Relaxed structures from a DFT study of Si substituting for Ni at the (111) twin boundary in MnP-type NiSi

They can include metastable forms and reference structures, such as a clean host or a free molecule. Learned potentials proposed many of the starting structures, and made any amorphous part.

A periodic cell (Ni119Si121), relaxed in r2SCAN with the first 42 atoms held:
240
Lattice="10.3848 6.2326 0 -7.9396 6.2326 0 0 0 25.4229" pbc="T T T"
Ni 0.103 1.314 0
Ni -0.793 5.013 0
Ni 5.316 5.013 0
Ni -1.729 7.547 0
Ni 4.38 7.547 0
Ni 3.484 11.246 0
Si -4.029 7.242 1.133
Si 2.079 7.241 1.133
Si 8.188 7.241 1.133
Ni 2.18 2.553 1.3
Si -0.035 3.245 1.3
Si -2.482 4.264 1.333
Si 3.626 4.264 1.333
Ni 0.349 8.785 1.3
Ni 6.457 8.785 1.3
Si -1.867 9.478 1.3
Si 4.241 9.478 1.3
Si 1.794 10.497 1.333
Ni -4.705 5.041 1.553
Ni 1.403 5.041 1.553
Ni 7.512 5.041 1.553
Si -6.441 6.582 1.653
Si -0.333 6.581 1.653
Si 5.776 6.581 1.653
Si -6.441 6.582 23.769
Si -0.333 6.581 23.769
Si 5.776 6.581 23.769
Ni -4.705 5.041 23.87
Ni 1.403 5.041 23.87
Ni 7.512 5.041 23.87
Ni 2.18 2.553 24.123
Si -0.035 3.245 24.123
Si -2.482 4.264 24.09
Si 3.626 4.264 24.09
Ni 0.349 8.785 24.123
Ni 6.457 8.785 24.123
Si -1.867 9.478 24.123
Si 4.241 9.478 24.123
Si 1.794 10.497 24.09
Si -4.029 7.242 24.29
Si 2.079 7.241 24.29
Si 8.188 7.241 24.29
Ni -2.553 6.248 2.482
Ni 3.556 6.249 2.478
Ni 9.663 6.246 2.483
Ni -1.696 2.527 2.754
Ni -3.526 8.759 2.753
Ni 2.579 8.759 2.753
Si 2.137 2.171 3.495
Si 0.305 8.409 3.499
Si 6.418 8.407 3.499
Ni 0.428 3.696 3.661
Ni -1.404 9.928 3.668
Ni 4.705 9.927 3.659
Si -4.286 5.477 3.803
Si 1.818 5.484 3.797
Si 7.931 5.477 3.806
Si -1.822 4.499 3.883
Si 4.287 4.5 3.874
Si 2.453 10.728 3.885
Ni -6.521 6.237 3.995
Ni -0.413 6.243 3.995
Ni 5.7 6.242 3.991
Si -0.299 1.536 4.238
Si -2.133 7.767 4.246
Si 3.977 7.769 4.234
Ni -4.387 7.475 4.975
Ni 1.72 7.481 4.98
Ni 7.834 7.478 4.979
Ni -3.538 3.741 5.231
Ni 2.566 3.738 5.217
Ni 0.739 9.971 5.237
Si 0.308 3.439 5.944
Si 4.583 9.667 5.939
Si -1.516 9.671 5.953
Ni 4.715 4.968 6.15
Ni -1.398 4.97 6.167
Ni 2.876 11.192 6.173
Si -6.111 6.721 6.298
Si -0.006 6.735 6.302
Si 6.109 6.735 6.298
Si -3.651 5.73 6.385
Si 2.453 5.727 6.361
Si 8.565 5.731 6.39
Ni -0.424 1.265 6.523
Ni -2.262 7.501 6.537
Ni 3.851 7.497 6.513
Si -2.128 2.798 6.737
Si 3.975 2.802 6.708
Si 2.145 9.022 6.747
Ni 1.714 2.482 7.438
Ni 6.002 8.737 7.434
Ni -0.111 8.721 7.458
Ni -5.371 4.971 7.707
Ni 0.73 4.986 7.703
Ni 6.845 4.985 7.716
Si 4.589 4.678 8.433
Si -1.52 4.696 8.454
Si 2.76 10.916 8.461
Ni 2.873 6.214 8.64
Ni -3.248 6.215 8.705
Ni 8.98 6.216 8.701
Si 0.006 1.73 8.809
Si 6.758 7.003 8.85
Si -1.827 7.971 8.818
Si 4.29 7.97 8.785
Si -5.491 6.967 8.863
Si 0.627 6.981 8.892
Ni -2.235 2.538 9.024
Ni 3.861 2.51 8.976
Ni 2.025 8.755 9.036
Si -3.964 4.042 9.2
Si 2.147 4.034 9.162
Si 0.313 10.279 9.202
Ni -0.118 3.703 9.947
Ni 5.972 3.715 9.96
Ni 4.143 9.912 9.961
Ni 5.041 6.226 10.133
Ni -7.218 6.209 10.216
Ni -1.115 6.219 10.208
Si 2.717 5.966 10.896
Si 8.901 5.875 11.05
Si -3.337 5.863 11.051
Ni -5.089 7.392 11.104
Ni 7.165 7.422 11.126
Ni 1.01 7.432 11.181
Si 4.319 2.857 11.292
Si 0.652 1.968 11.372
Si -1.794 2.987 11.402
Ni -4.016 3.664 11.408
Ni 2.088 3.716 11.392
Si -1.191 8.203 11.379
Si 4.945 8.166 11.368
Si 2.493 9.187 11.414
Ni 0.276 9.904 11.409
Si -5.752 5.206 11.58
Si 0.332 5.228 11.58
Si 6.499 5.249 11.566
Ni -1.035 1.218 12.711
Si 3.761 4.763 12.712
Ni -1.946 4.913 12.711
Ni 3.275 7.338 12.711
Ni -2.882 7.435 12.712
Ni 2.335 11.116 12.711
Si -5.751 5.206 13.843
Si 0.333 5.229 13.844
Si 6.5 5.249 13.856
Si -1.794 2.986 14.021
Ni -4.016 3.663 14.015
Ni 2.088 3.715 14.03
Si -1.191 8.201 14.044
Si 2.493 9.187 14.008
Ni 0.276 9.903 14.013
Si 0.652 1.966 14.05
Si 4.318 2.856 14.131
Si 4.945 8.165 14.054
Ni 1.011 7.432 14.243
Ni -5.089 7.392 14.319
Ni 7.166 7.421 14.298
Si -3.337 5.862 14.372
Si 8.902 5.874 14.372
Si 2.717 5.965 14.526
Ni -7.218 6.208 15.207
Ni -1.116 6.218 15.216
Ni 5.04 6.226 15.289
Ni -0.118 3.701 15.476
Ni 5.972 3.714 15.463
Ni 4.143 9.911 15.461
Si -3.963 4.042 16.223
Si 0.313 10.278 16.22
Si 2.147 4.033 16.26
Ni -2.235 2.537 16.398
Ni 3.861 2.51 16.447
Ni 2.026 8.755 16.386
Si 0.627 6.98 16.531
Si 0.005 1.729 16.615
Si -5.491 6.967 16.56
Si 6.757 7.003 16.573
Si -1.828 7.97 16.605
Si 4.29 7.969 16.638
Ni -3.248 6.214 16.72
Ni 8.98 6.215 16.722
Ni 2.873 6.213 16.783
Si -1.52 4.694 16.969
Si 4.59 4.677 16.989
Si 2.76 10.914 16.961
Ni -5.37 4.97 17.716
Ni 0.731 4.986 17.719
Ni 6.845 4.984 17.706
Ni 1.713 2.481 17.985
Ni -0.111 8.72 17.966
Ni 6.001 8.737 17.988
Si -2.128 2.798 18.685
Si 3.976 2.801 18.715
Si 2.145 9.022 18.676
Ni -0.424 1.264 18.9
Ni -2.263 7.5 18.886
Ni 3.851 7.496 18.91
Si -3.651 5.73 19.038
Si 8.565 5.731 19.033
Si 2.452 5.727 19.062
Si -6.111 6.721 19.124
Si -0.006 6.734 19.121
Si 6.108 6.734 19.124
Ni 2.876 11.192 19.25
Ni -1.398 4.97 19.255
Ni 4.715 4.968 19.273
Si 0.307 3.439 19.479
Si -1.516 9.671 19.47
Si 4.582 9.666 19.484
Ni -3.538 3.741 20.192
Ni 2.565 3.738 20.205
Ni 0.739 9.971 20.185
Ni -4.389 7.475 20.448
Ni 1.719 7.481 20.444
Ni 7.833 7.478 20.444
Si -0.299 1.536 21.185
Si -2.134 7.768 21.177
Si 3.977 7.769 21.189
Ni -6.521 6.237 21.427
Ni -0.413 6.243 21.427
Ni 5.7 6.242 21.43
Si -1.822 4.499 21.54
Si 4.287 4.5 21.549
Si 2.453 10.728 21.538
Si -4.287 5.476 21.62
Si 1.817 5.483 21.626
Si 7.93 5.477 21.617
Ni 0.427 3.695 21.763
Ni -1.404 9.928 21.755
Ni 4.705 9.927 21.765
Si 2.135 2.171 21.928
Si 0.305 8.409 21.924
Si 6.417 8.407 21.925
Ni -1.697 2.527 22.669
Ni -3.527 8.759 22.67
Ni 2.579 8.759 22.671
Ni -2.553 6.247 22.941
Ni 3.556 6.248 22.944
Ni 9.663 6.245 22.94

A periodic cell (Ni119Si121), relaxed in r2SCAN with the first 42 atoms held:
240
Lattice="10.3848 6.2326 0 -7.9396 6.2326 0 0 0 25.4229" pbc="T T T"
Ni 0.103 1.314 0
Ni -0.793 5.013 0
Ni 5.316 5.013 0
Ni -1.729 7.547 0
Ni 4.38 7.547 0
Ni 3.484 11.246 0
Si -4.029 7.242 1.133
Si 2.079 7.241 1.133
Si 8.188 7.241 1.133
Ni 2.18 2.553 1.3
Si -0.035 3.245 1.3
Si -2.482 4.264 1.333
Si 3.626 4.264 1.333
Ni 0.349 8.785 1.3
Ni 6.457 8.785 1.3
Si -1.867 9.478 1.3
Si 4.241 9.478 1.3
Si 1.794 10.497 1.333
Ni -4.705 5.041 1.553
Ni 1.403 5.041 1.553
Ni 7.512 5.041 1.553
Si -6.441 6.582 1.653
Si -0.333 6.581 1.653
Si 5.776 6.581 1.653
Si -6.441 6.582 23.769
Si -0.333 6.581 23.769
Si 5.776 6.581 23.769
Ni -4.705 5.041 23.87
Ni 1.403 5.041 23.87
Ni 7.512 5.041 23.87
Ni 2.18 2.553 24.123
Si -0.035 3.245 24.123
Si -2.482 4.264 24.09
Si 3.626 4.264 24.09
Ni 0.349 8.785 24.123
Ni 6.457 8.785 24.123
Si -1.867 9.478 24.123
Si 4.241 9.478 24.123
Si 1.794 10.497 24.09
Si -4.029 7.242 24.29
Si 2.079 7.241 24.29
Si 8.188 7.241 24.29
Ni -2.553 6.247 2.482
Ni 3.556 6.247 2.484
Ni 9.665 6.249 2.481
Ni -1.693 2.525 2.756
Ni -3.527 8.76 2.754
Ni 2.584 8.758 2.755
Si 2.14 2.172 3.498
Si 0.313 8.406 3.499
Si 6.419 8.407 3.501
Ni 0.43 3.694 3.668
Ni -1.398 9.929 3.661
Ni 4.706 9.927 3.67
Si -4.283 5.475 3.806
Si 1.823 5.478 3.803
Si 7.933 5.482 3.807
Si -1.821 4.497 3.883
Si 4.291 4.5 3.882
Si 2.457 10.732 3.877
Ni -6.515 6.239 3.994
Ni -0.409 6.24 3.997
Ni 5.701 6.242 3.997
Si -0.297 1.533 4.244
Si -2.126 7.771 4.234
Si 3.981 7.768 4.244
Ni -4.38 7.476 4.977
Ni 1.727 7.475 4.982
Ni 7.833 7.479 4.988
Ni -3.535 3.736 5.238
Ni 2.573 3.738 5.228
Ni 0.744 9.974 5.229
Si -1.516 9.677 5.943
Si 0.315 3.435 5.95
Si 4.596 9.667 5.956
Ni -1.39 4.961 6.168
Ni 4.713 4.969 6.167
Ni 2.889 11.197 6.158
Si -6.103 6.73 6.301
Si -0.002 6.734 6.3
Si 6.111 6.731 6.312
Si -3.646 5.728 6.385
Si 2.458 5.726 6.385
Si 8.572 5.729 6.39
Ni -0.42 1.266 6.533
Ni -2.251 7.497 6.517
Ni 3.854 7.495 6.533
Si -2.132 2.792 6.746
Si 3.986 2.797 6.725
Si 2.151 9.028 6.733
Ni 1.726 2.492 7.446
Ni -0.106 8.737 7.444
Ni 5.996 8.721 7.467
Ni -5.368 4.987 7.72
Ni 0.732 4.984 7.722
Ni 6.851 4.984 7.72
Si 2.755 10.908 8.433
Si -1.518 4.671 8.453
Si 4.599 4.687 8.452
Ni -3.233 6.216 8.695
Ni 2.868 6.214 8.694
Ni 8.981 6.221 8.704
Si 0.01 1.75 8.809
Si 0.632 7 8.848
Si -1.82 7.976 8.789
Si 4.288 7.96 8.823
Si -5.449 6.998 8.867
Si 6.748 6.981 8.898
Ni -2.245 2.533 9.034
Ni 3.894 2.525 9.006
Ni 2.042 8.76 9.022
Si -3.956 4.051 9.207
Si 2.172 4.051 9.173
Si 0.336 10.288 9.202
Ni 6.015 3.708 9.936
Ni 4.154 9.934 9.947
Ni -0.109 3.703 10.005
Ni -7.173 6.186 10.146
Ni -1.112 6.23 10.148
Ni 5.014 6.2 10.222
Si 2.792 5.977 10.994
Si -3.334 5.893 11.051
Si 8.913 5.885 11.053
Ni 1.049 7.421 11.114
Ni 7.161 7.422 11.152
Ni -5.079 7.48 11.151
Si 0.551 1.844 11.327
Si 4.464 2.892 11.368
Si -1.811 3.001 11.428
Ni -4.018 3.694 11.416
Si -1.135 8.173 11.392
Si 4.936 8.197 11.381
Si 2.495 9.221 11.406
Ni 0.281 9.913 11.41
Si 2.095 3.652 11.61
Si -5.756 5.23 11.58
Si 6.493 5.227 11.59
Si 0.222 5.315 11.623
Ni 4.025 4.809 12.617
Ni -1.063 1.219 12.738
Ni -1.969 4.914 12.748
Ni -2.854 7.424 12.73
Ni 3.237 7.444 12.722
Ni 2.325 11.141 12.728
Si -5.761 5.229 13.843
Si 0.344 5.249 13.874
Si 6.468 5.226 13.85
Si -1.818 2.986 14.043
Si 4.296 2.965 14.035
Ni -4.033 3.681 14.023
Ni 2.058 3.689 13.998
Si 2.474 9.214 14.02
Ni 0.26 9.906 14.021
Si 0.629 1.951 14.072
Si -1.183 8.197 14.071
Si 4.926 8.19 14.057
Ni -5.084 7.425 14.288
Ni 1.043 7.422 14.296
Ni 7.144 7.419 14.293
Si -3.356 5.883 14.391
Si 2.783 5.88 14.377
Si 8.88 5.875 14.385
Ni -7.222 6.207 15.223
Ni -1.126 6.219 15.23
Ni 5.003 6.218 15.225
Ni -0.141 3.709 15.478
Ni 5.964 3.706 15.471
Ni 4.134 9.935 15.47
Si -3.975 4.049 16.228
Si 2.142 4.052 16.228
Si 0.3 10.282 16.226
Ni -2.262 2.532 16.405
Ni 3.853 2.529 16.407
Ni 2.017 8.768 16.396
Si -5.487 6.985 16.54
Si 0.621 6.984 16.542
Si 6.731 6.985 16.544
Si -0.013 1.733 16.612
Si -1.844 7.971 16.617
Si 4.268 7.97 16.611
Ni -3.258 6.219 16.73
Ni 2.853 6.222 16.717
Ni 8.96 6.218 16.727
Si -1.537 4.69 16.978
Si 4.572 4.691 16.969
Si 2.742 10.92 16.972
Ni -5.385 4.985 17.711
Ni 0.723 4.981 17.71
Ni 6.829 4.983 17.71
Ni 1.705 2.491 17.965
Ni -0.124 8.722 17.969
Ni 5.983 8.725 17.971
Si -2.142 2.796 18.686
Si 3.966 2.797 18.686
Si 2.136 9.029 18.681
Ni -0.436 1.265 18.895
Ni -2.269 7.498 18.896
Ni 3.842 7.498 18.892
Si -3.662 5.729 19.039
Si 2.449 5.731 19.03
Si 8.555 5.73 19.035
Si -6.119 6.733 19.116
Si -0.011 6.73 19.116
Si 6.097 6.731 19.119
Ni -1.406 4.966 19.261
Ni 4.703 4.966 19.257
Ni 2.871 11.2 19.256
Si 0.301 3.436 19.472
Si -1.529 9.671 19.474
Si 4.577 9.671 19.474
Ni -3.547 3.741 20.191
Ni 2.561 3.742 20.189
Ni 0.731 9.973 20.189
Ni -4.394 7.479 20.441
Ni 1.714 7.479 20.437
Ni 7.822 7.478 20.441
Si -0.306 1.536 21.18
Si -2.138 7.769 21.181
Si 3.97 7.769 21.179
Ni -6.524 6.242 21.425
Ni -0.417 6.243 21.425
Ni 5.692 6.242 21.427
Si -1.827 4.498 21.541
Si 4.281 4.498 21.539
Si 2.449 10.731 21.539
Si -4.292 5.48 21.62
Si 1.815 5.482 21.617
Si 7.924 5.48 21.618
Ni 0.423 3.696 21.757
Ni -1.408 9.928 21.758
Ni 4.699 9.928 21.758
Si 2.134 2.176 21.924
Si 0.303 8.408 21.923
Si 6.41 8.408 21.925
Ni -1.698 2.527 22.669
Ni -3.53 8.76 22.669
Ni 2.577 8.759 22.669
Ni -2.555 6.247 22.94
Ni 3.552 6.247 22.938
Ni 9.662 6.247 22.939

A periodic cell (Ni119Si121), relaxed in r2SCAN with the first 42 atoms held:
240
Lattice="10.3848 6.2326 0 -7.9396 6.2326 0 0 0 25.4229" pbc="T T T"
Ni 0.103 1.314 0
Ni -0.793 5.013 0
Ni 5.316 5.013 0
Ni -1.729 7.547 0
Ni 4.38 7.547 0
Ni 3.484 11.246 0
Si -4.029 7.242 1.133
Si 2.079 7.241 1.133
Si 8.188 7.241 1.133
Ni 2.18 2.553 1.3
Si -0.035 3.245 1.3
Si -2.482 4.264 1.333
Si 3.626 4.264 1.333
Ni 0.349 8.785 1.3
Ni 6.457 8.785 1.3
Si -1.867 9.478 1.3
Si 4.241 9.478 1.3
Si 1.794 10.497 1.333
Ni -4.705 5.041 1.553
Ni 1.403 5.041 1.553
Ni 7.512 5.041 1.553
Si -6.441 6.582 1.653
Si -0.333 6.581 1.653
Si 5.776 6.581 1.653
Si -6.441 6.582 23.769
Si -0.333 6.581 23.769
Si 5.776 6.581 23.769
Ni -4.705 5.041 23.87
Ni 1.403 5.041 23.87
Ni 7.512 5.041 23.87
Ni 2.18 2.553 24.123
Si -0.035 3.245 24.123
Si -2.482 4.264 24.09
Si 3.626 4.264 24.09
Ni 0.349 8.785 24.123
Ni 6.457 8.785 24.123
Si -1.867 9.478 24.123
Si 4.241 9.478 24.123
Si 1.794 10.497 24.09
Si -4.029 7.242 24.29
Si 2.079 7.241 24.29
Si 8.188 7.241 24.29
Ni -2.553 6.247 2.482
Ni 3.555 6.247 2.482
Ni 9.663 6.248 2.484
Ni -1.695 2.527 2.756
Ni -3.528 8.759 2.754
Ni 2.581 8.759 2.756
Si 2.138 2.176 3.499
Si 0.308 8.407 3.5
Si 6.415 8.405 3.498
Ni 0.428 3.696 3.669
Ni -1.403 9.928 3.663
Ni 4.704 9.927 3.667
Si -4.288 5.478 3.803
Si 1.819 5.483 3.804
Si 7.93 5.479 3.806
Si -1.822 4.499 3.882
Si 4.284 4.498 3.88
Si 2.455 10.732 3.883
Ni -6.52 6.242 3.997
Ni -0.412 6.243 3.999
Ni 5.697 6.24 3.996
Si -0.301 1.536 4.246
Si -2.133 7.769 4.24
Si 3.975 7.766 4.244
Ni -4.387 7.477 4.979
Ni 1.721 7.481 4.986
Ni 7.829 7.478 4.983
Ni -3.539 3.735 5.23
Ni 2.566 3.742 5.232
Ni 0.741 9.973 5.231
Si -1.519 9.671 5.945
Si 4.585 9.666 5.95
Si 0.311 3.435 5.954
Ni -1.399 4.965 6.166
Ni 4.71 4.965 6.162
Ni 2.881 11.197 6.169
Si -6.112 6.734 6.305
Si -0.003 6.731 6.309
Si 6.106 6.726 6.305
Si -3.655 5.726 6.376
Si 2.455 5.731 6.387
Si 8.566 5.73 6.387
Ni -0.426 1.266 6.535
Ni -2.262 7.498 6.527
Ni 3.85 7.496 6.531
Si -2.134 2.794 6.741
Si 3.975 2.799 6.727
Si 2.144 9.028 6.746
Ni -0.111 8.729 7.45
Ni 1.718 2.491 7.461
Ni 5.99 8.713 7.452
Ni -5.376 4.984 7.71
Ni 0.735 4.982 7.711
Ni 6.842 4.982 7.71
Si -1.519 4.684 8.447
Si 4.579 4.696 8.445
Si 2.753 10.925 8.455
Ni -3.246 6.215 8.682
Ni 2.858 6.217 8.705
Ni 8.972 6.22 8.701
Si 0.005 1.733 8.822
Si -1.829 7.971 8.796
Si 4.274 7.962 8.815
Si -5.477 6.984 8.885
Si 0.63 6.988 8.881
Si 6.738 6.976 8.89
Ni -2.246 2.526 9.026
Ni 3.866 2.525 9.005
Ni 2.025 8.765 9.036
Si -3.978 4.016 9.178
Si 2.14 4.049 9.205
Si 0.317 10.289 9.199
Ni 5.986 3.714 9.936
Ni -0.138 3.703 9.956
Ni 4.14 9.933 9.953
Ni -7.203 6.218 10.21
Ni -1.113 6.226 10.183
Ni 4.998 6.208 10.216
Si -3.32 5.782 10.952
Si 2.756 5.895 11.047
Si 8.892 5.895 11.046
Ni 7.148 7.427 11.143
Ni -4.99 7.428 11.18
Ni 1.027 7.433 11.155
Si 4.238 3.168 11.292
Si -1.17 8.214 11.33
Si 0.651 1.953 11.378
Si -1.801 2.986 11.412
Ni -4.028 3.662 11.4
Ni 2.037 3.7 11.416
Si 4.915 8.186 11.376
Si 2.477 9.221 11.409
Ni 0.263 9.927 11.412
Si -5.754 5.221 11.582
Si 0.318 5.24 11.583
Si 6.484 5.246 11.578
Ni -1.042 1.218 12.711
Ni -2.003 4.944 12.712
Ni 4.157 4.964 12.711
Si -3.108 7.447 12.711
Ni 3.221 7.456 12.711
Ni 2.328 11.148 12.71
Si -5.754 5.222 13.841
Si 0.317 5.24 13.84
Si 6.484 5.245 13.845
Si 0.652 1.952 14.045
Si -1.801 2.986 14.011
Ni -4.029 3.662 14.022
Ni 2.036 3.7 14.005
Si 4.915 8.185 14.046
Si 2.476 9.221 14.013
Ni 0.261 9.925 14.011
Si 4.236 3.168 14.132
Si -1.171 8.212 14.092
Ni -4.99 7.428 14.242
Ni 1.027 7.433 14.268
Ni 7.148 7.426 14.281
Si 2.756 5.894 14.376
Si 8.893 5.894 14.376
Si -3.321 5.781 14.473
Ni -7.203 6.217 15.213
Ni -1.114 6.225 15.239
Ni 4.997 6.208 15.207
Ni -0.138 3.702 15.467
Ni 5.986 3.713 15.486
Ni 4.139 9.932 15.469
Si -3.978 4.016 16.244
Si 2.141 4.048 16.216
Si 0.318 10.288 16.223
Ni -2.245 2.526 16.395
Ni 3.867 2.524 16.417
Ni 2.025 8.765 16.385
Si -5.477 6.983 16.538
Si 0.631 6.987 16.541
Si 6.738 6.976 16.533
Si 0.005 1.732 16.601
Si -1.83 7.97 16.627
Si 4.273 7.962 16.608
Ni -3.246 6.214 16.743
Ni 2.858 6.216 16.718
Ni 8.972 6.219 16.721
Si -1.519 4.683 16.975
Si 4.579 4.695 16.978
Si 2.753 10.924 16.968
Ni -5.376 4.984 17.712
Ni 0.736 4.981 17.711
Ni 6.843 4.982 17.713
Ni 1.718 2.49 17.962
Ni -0.111 8.728 17.973
Ni 5.99 8.713 17.971
Si -2.134 2.793 18.682
Si 3.976 2.797 18.695
Si 2.144 9.027 18.677
Ni -0.426 1.265 18.888
Ni -2.262 7.496 18.897
Ni 3.849 7.495 18.892
Si -3.656 5.726 19.047
Si 2.455 5.731 19.035
Si 8.566 5.73 19.035
Si -6.112 6.733 19.118
Si -0.003 6.73 19.113
Si 6.107 6.726 19.117
Ni -1.399 4.965 19.257
Ni 4.71 4.965 19.261
Ni 2.88 11.197 19.253
Si 0.31 3.435 19.469
Si -1.519 9.67 19.477
Si 4.585 9.666 19.473
Ni -3.539 3.734 20.193
Ni 2.566 3.742 20.19
Ni 0.741 9.973 20.191
Ni -4.388 7.477 20.444
Ni 1.72 7.479 20.437
Ni 7.828 7.478 20.44
Si -0.301 1.536 21.177
Si -2.133 7.769 21.183
Si 3.975 7.767 21.18
Ni -6.52 6.242 21.424
Ni -0.412 6.243 21.423
Ni 5.697 6.24 21.426
Si -1.822 4.499 21.54
Si 4.285 4.498 21.542
Si 2.456 10.732 21.54
Si -4.288 5.477 21.621
Si 1.819 5.482 21.619
Si 7.93 5.479 21.617
Ni 0.427 3.696 21.755
Ni -1.403 9.928 21.761
Ni 4.704 9.926 21.757
Si 2.137 2.176 21.924
Si 0.308 8.407 21.923
Si 6.414 8.405 21.925
Ni -1.696 2.527 22.667
Ni -3.528 8.759 22.669
Ni 2.58 8.759 22.667
Ni -2.553 6.247 22.941
Ni 3.556 6.247 22.941
Ni 9.664 6.248 22.938
